Relaxed structures from a DFT study of the gas-phase oxidative addition Rh(acac)(CO) + CH3CH2I → Rh(C2H5)(acac)I(CO); acac: acetylacetonate

They can include metastable forms and fragments. Learned potentials proposed many of the starting structures.

A free molecule (6 C, 7 H, 3 O and 1 Rh atoms, singlet), relaxed in ωB97X-D3(BJ):
17
pbc="F F F"
Rh -1.916 -0.482 1.374
C 1.604 1.814 0.744
H 2.366 1.816 -0.047
H 2.082 1.61 1.714
H 1.141 2.81 0.809
C 0.526 0.784 0.5
O -0.37 0.76 1.408
C 0.593 -0.022 -0.651
H 1.438 0.143 -1.319
C -0.33 -1.017 -1.016
C -0.124 -1.802 -2.288
H -0.999 -1.661 -2.942
H 0.785 -1.501 -2.825
H -0.068 -2.874 -2.043
O -1.367 -1.33 -0.347
C -2.505 0.244 2.972
O -2.855 0.705 3.959

A free molecule (6 C, 7 H, 3 O and 1 Rh atoms, triplet), relaxed in ωB97X-D3(BJ):
17
pbc="F F F"
Rh -1.19 -0.568 2.138
C -1.132 1.5 -1.8
H -1.386 2.509 -1.442
H -0.372 1.57 -2.588
H -2.052 1.062 -2.217
C -0.682 0.661 -0.622
O -1.523 0.565 0.318
C 0.604 0.069 -0.669
H 1.196 0.26 -1.564
C 1.193 -0.738 0.314
C 2.584 -1.283 0.084
H 3.242 -0.939 0.897
H 2.551 -2.382 0.135
H 3.005 -0.974 -0.882
O 0.669 -1.081 1.428
C -2.845 -0.234 3.004
O -3.86 0.005 3.466

A free molecule (8 C, 12 H, 1 I, 3 O and 1 Rh atoms, singlet), relaxed in ωB97X-D3(BJ):
25
pbc="F F F"
Rh -1.16 0.932 -1.078
C 0.565 2.004 -0.926
H 1.268 1.503 -1.609
H 0.36 3.021 -1.283
C 1.067 2.008 0.502
H 1.304 0.996 0.861
H 0.338 2.466 1.185
H 1.998 2.601 0.545
C 1.194 -2.694 -1.229
H 2.078 -2.241 -1.704
H 1.517 -3.418 -0.469
H 0.632 -3.217 -2.017
C 0.33 -1.599 -0.653
O -0.069 -0.742 -1.507
C 0.029 -1.607 0.719
H 0.441 -2.422 1.315
C -0.802 -0.683 1.377
C -1.094 -0.858 2.846
H -2.184 -0.859 2.996
H -0.694 0.012 3.39
H -0.661 -1.779 3.257
O -1.349 0.336 0.849
C -1.209 1.477 -2.856
O -1.228 1.808 -3.942
I -2.673 2.954 -0.57

The reactants' complex (8 C, 12 H, 1 I, 3 O and 1 Rh atoms, singlet), relaxed in ωB97X-D3(BJ):
25
pbc="F F F"
Rh -1.335 0.126 -1.161
C 0.799 -0.085 2.606
H 1.318 -0.893 3.139
H -0.001 0.318 3.246
H 1.509 0.734 2.41
C 0.198 -0.542 1.296
O -0.409 0.37 0.646
C 0.344 -1.878 0.902
H 0.891 -2.541 1.572
C -0.155 -2.439 -0.293
C 0.092 -3.903 -0.577
H 0.649 -3.995 -1.522
H -0.875 -4.409 -0.717
H 0.652 -4.4 0.227
O -0.809 -1.834 -1.194
C -2.121 -0.055 -2.804
O -2.6 -0.173 -3.839
C 0.982 3.124 -0.833
H 1.851 3.516 -0.278
H 0.949 3.617 -1.816
H 1.128 2.044 -0.988
C -0.281 3.38 -0.035
H -0.279 2.861 0.93
H -0.495 4.447 0.11
I -2.002 2.613 -1.026
